Relaxed surfaces of TeRh7Zn6Pd (P4mm)

Miller indices refer to the conventional cell with roughly a = 4.2 Å, c = 24.1 Å. A slab's termination, or an adsorbate's site, needn't be the most stable one. Unless it was free, the lattice is the bulk crystal's, which may come from another functional.

A (001) slab (2 Pd, 14 Rh, 2 Te and 12 Zn atoms), relaxed in RPBE with the first 24 atoms held:
30
Lattice="4.3137 0 0 0 4.3137 0 0 0 37.2296" pbc="T T F"
Te 0 0 5.862
Rh 2.157 0 7.376
Rh 0 2.157 7.376
Zn 2.157 2.157 8.907
Zn 0 0 9.039
Rh 2.157 0 10.462
Rh 0 2.157 10.462
Zn 0 0 11.989
Zn 2.157 2.157 11.989
Rh 2.157 0 13.513
Rh 0 2.157 13.513
Zn 0 0 14.945
Zn 2.157 2.157 15.062
Rh 2.157 0 16.577
Rh 0 2.157 16.577
Te 0 0 18.093
Rh 2.157 0 19.605
Rh 0 2.157 19.605
Zn 2.157 2.157 21.122
Zn 0 0 21.236
Rh 2.157 0 22.667
Rh 0 2.157 22.667
Zn 0 0 24.19
Zn 2.157 2.157 24.182
Rh 2.157 0 25.701
Rh 0 2.157 25.701
Zn 0 0 27.212
Zn 2.157 2.157 27.21
Pd 2.157 0 28.685
Pd 0 2.157 28.685

A (001) slab with H added as an adsorbate (1 H, 4 Pd, 28 Rh, 4 Te and 24 Zn atoms), relaxed in RPBE with the first 48 atoms held:
61
Lattice="4.3137 4.3137 0 -4.3137 4.3137 0 0 0 37.2296" pbc="T T F"
Te 0 0 5.862
Te 0 4.314 5.862
Rh 0 2.157 7.376
Rh -2.157 4.314 7.376
Rh 2.157 4.314 7.376
Rh 0 6.471 7.376
Zn -2.157 2.157 8.907
Zn 2.157 2.157 8.907
Zn 0 0 9.039
Zn 0 4.314 9.039
Rh 0 2.157 10.462
Rh -2.157 4.314 10.462
Rh 2.157 4.314 10.462
Rh 0 6.471 10.462
Zn 0 0 11.989
Zn -2.157 2.157 11.989
Zn 2.157 2.157 11.989
Zn 0 4.314 11.989
Rh 0 2.157 13.513
Rh -2.157 4.314 13.513
Rh 2.157 4.314 13.513
Rh 0 6.471 13.513
Zn 0 0 14.945
Zn 0 4.314 14.945
Zn -2.157 2.157 15.062
Zn 2.157 2.157 15.062
Rh 0 2.157 16.577
Rh -2.157 4.314 16.577
Rh 2.157 4.314 16.577
Rh 0 6.471 16.577
Te 0 0 18.093
Te 0 4.314 18.093
Rh 0 2.157 19.605
Rh -2.157 4.314 19.605
Rh 2.157 4.314 19.605
Rh 0 6.471 19.605
Zn -2.157 2.157 21.122
Zn 2.157 2.157 21.122
Zn 0 0 21.236
Zn 0 4.314 21.236
Rh 0 2.157 22.667
Rh -2.157 4.314 22.667
Rh 2.157 4.314 22.667
Rh 0 6.471 22.667
Zn 0 0 24.19
Zn -2.157 2.157 24.182
Zn 2.157 2.157 24.182
Zn 0 4.314 24.19
Rh -0.002 2.159 25.707
Rh -2.154 4.312 25.707
Rh 2.152 4.32 25.69
Rh 0.006 6.465 25.69
Zn 2.166 2.166 27.21
Zn 0.009 4.323 27.223
Zn 4.306 4.306 27.213
Zn 2.149 6.463 27.223
Pd 0.003 2.156 28.683
Pd -2.157 4.317 28.683
Pd 2.171 4.298 28.758
Pd -0.016 6.485 28.758
H 3.227 3.227 29.656

A (001) slab with H added as an adsorbate (1 H, 4 Pd, 28 Rh, 4 Te and 24 Zn atoms), relaxed in RPBE with the first 50 atoms held:
61
Lattice="4.3137 4.3137 0 -4.3137 4.3137 0 0 0 37.2296" pbc="T T F"
Pd 0 2.157 6.023
Pd -2.157 4.314 6.023
Pd 2.157 4.314 6.023
Pd 0 6.471 6.023
Zn 0 0 7.494
Zn -2.157 2.157 7.495
Zn 2.157 2.157 7.495
Zn 0 4.314 7.494
Rh 0 2.157 9.003
Rh -2.157 4.314 9.003
Rh 2.157 4.314 9.003
Rh 0 6.471 9.003
Zn 0 0 10.54
Zn -2.157 2.157 10.547
Zn 2.157 2.157 10.547
Zn 0 4.314 10.54
Rh 0 2.157 12.063
Rh -2.157 4.314 12.063
Rh 2.157 4.314 12.063
Rh 0 6.471 12.063
Zn 0 0 13.494
Zn 0 4.314 13.494
Zn -2.157 2.157 13.608
Zn 2.157 2.157 13.608
Rh 0 2.157 15.124
Rh -2.157 4.314 15.124
Rh 2.157 4.314 15.124
Rh 0 6.471 15.124
Te 0 0 16.637
Te 0 4.314 16.637
Rh 0 2.157 18.152
Rh -2.157 4.314 18.152
Rh 2.157 4.314 18.152
Rh 0 6.471 18.152
Zn -2.157 2.157 19.668
Zn 2.157 2.157 19.668
Zn 0 0 19.785
Zn 0 4.314 19.785
Rh 0 2.157 21.216
Rh -2.157 4.314 21.216
Rh 2.157 4.314 21.216
Rh 0 6.471 21.216
Zn 0 0 22.74
Zn -2.157 2.157 22.741
Zn 2.157 2.157 22.741
Zn 0 4.314 22.74
Rh 0 2.157 24.267
Rh -2.157 4.314 24.267
Rh 2.157 4.314 24.267
Rh 0 6.471 24.267
Zn -4.302 4.302 25.732
Zn -0.003 4.317 25.727
Zn 2.149 2.165 25.777
Zn -2.168 2.168 25.851
Rh -0.009 2.151 27.364
Rh 2.162 4.322 27.364
Rh -2.145 4.351 27.444
Rh -0.037 6.459 27.444
H -1.751 6.065 27.75
Te -0.029 0.029 28.942
Te 0.073 4.24 28.961

A (001) slab with H added as an adsorbate (1 H, 4 Pd, 28 Rh, 4 Te and 24 Zn atoms), relaxed in RPBE with the first 48 atoms held:
61
Lattice="4.3137 4.3137 0 -4.3137 4.3137 0 0 0 37.2296" pbc="T T F"
Te 0 0 5.862
Te 0 4.314 5.862
Rh 0 2.157 7.376
Rh -2.157 4.314 7.376
Rh 2.157 4.314 7.376
Rh 0 6.471 7.376
Zn -2.157 2.157 8.907
Zn 2.157 2.157 8.907
Zn 0 0 9.039
Zn 0 4.314 9.039
Rh 0 2.157 10.462
Rh -2.157 4.314 10.462
Rh 2.157 4.314 10.462
Rh 0 6.471 10.462
Zn 0 0 11.989
Zn -2.157 2.157 11.989
Zn 2.157 2.157 11.989
Zn 0 4.314 11.989
Rh 0 2.157 13.513
Rh -2.157 4.314 13.513
Rh 2.157 4.314 13.513
Rh 0 6.471 13.513
Zn 0 0 14.945
Zn 0 4.314 14.945
Zn -2.157 2.157 15.062
Zn 2.157 2.157 15.062
Rh 0 2.157 16.577
Rh -2.157 4.314 16.577
Rh 2.157 4.314 16.577
Rh 0 6.471 16.577
Te 0 0 18.093
Te 0 4.314 18.093
Rh 0 2.157 19.605
Rh -2.157 4.314 19.605
Rh 2.157 4.314 19.605
Rh 0 6.471 19.605
Zn -2.157 2.157 21.122
Zn 2.157 2.157 21.122
Zn 0 0 21.236
Zn 0 4.314 21.236
Rh 0 2.157 22.667
Rh -2.157 4.314 22.667
Rh 2.157 4.314 22.667
Rh 0 6.471 22.667
Zn 0 0 24.19
Zn -2.157 2.157 24.182
Zn 2.157 2.157 24.182
Zn 0 4.314 24.19
Rh -0.023 2.158 25.699
Rh -2.157 4.29 25.69
Rh 2.157 4.336 25.704
Rh 0.023 6.471 25.699
Zn 2.157 2.16 27.135
Zn -4.307 4.311 27.226
Zn -0.007 4.311 27.226
Zn -2.157 2.166 27.284
Pd 0.094 2.156 28.733
Pd 2.157 4.303 28.7
Pd -0.094 6.469 28.733
Pd -2.157 4.372 28.759
H -2.157 6.07 29.27
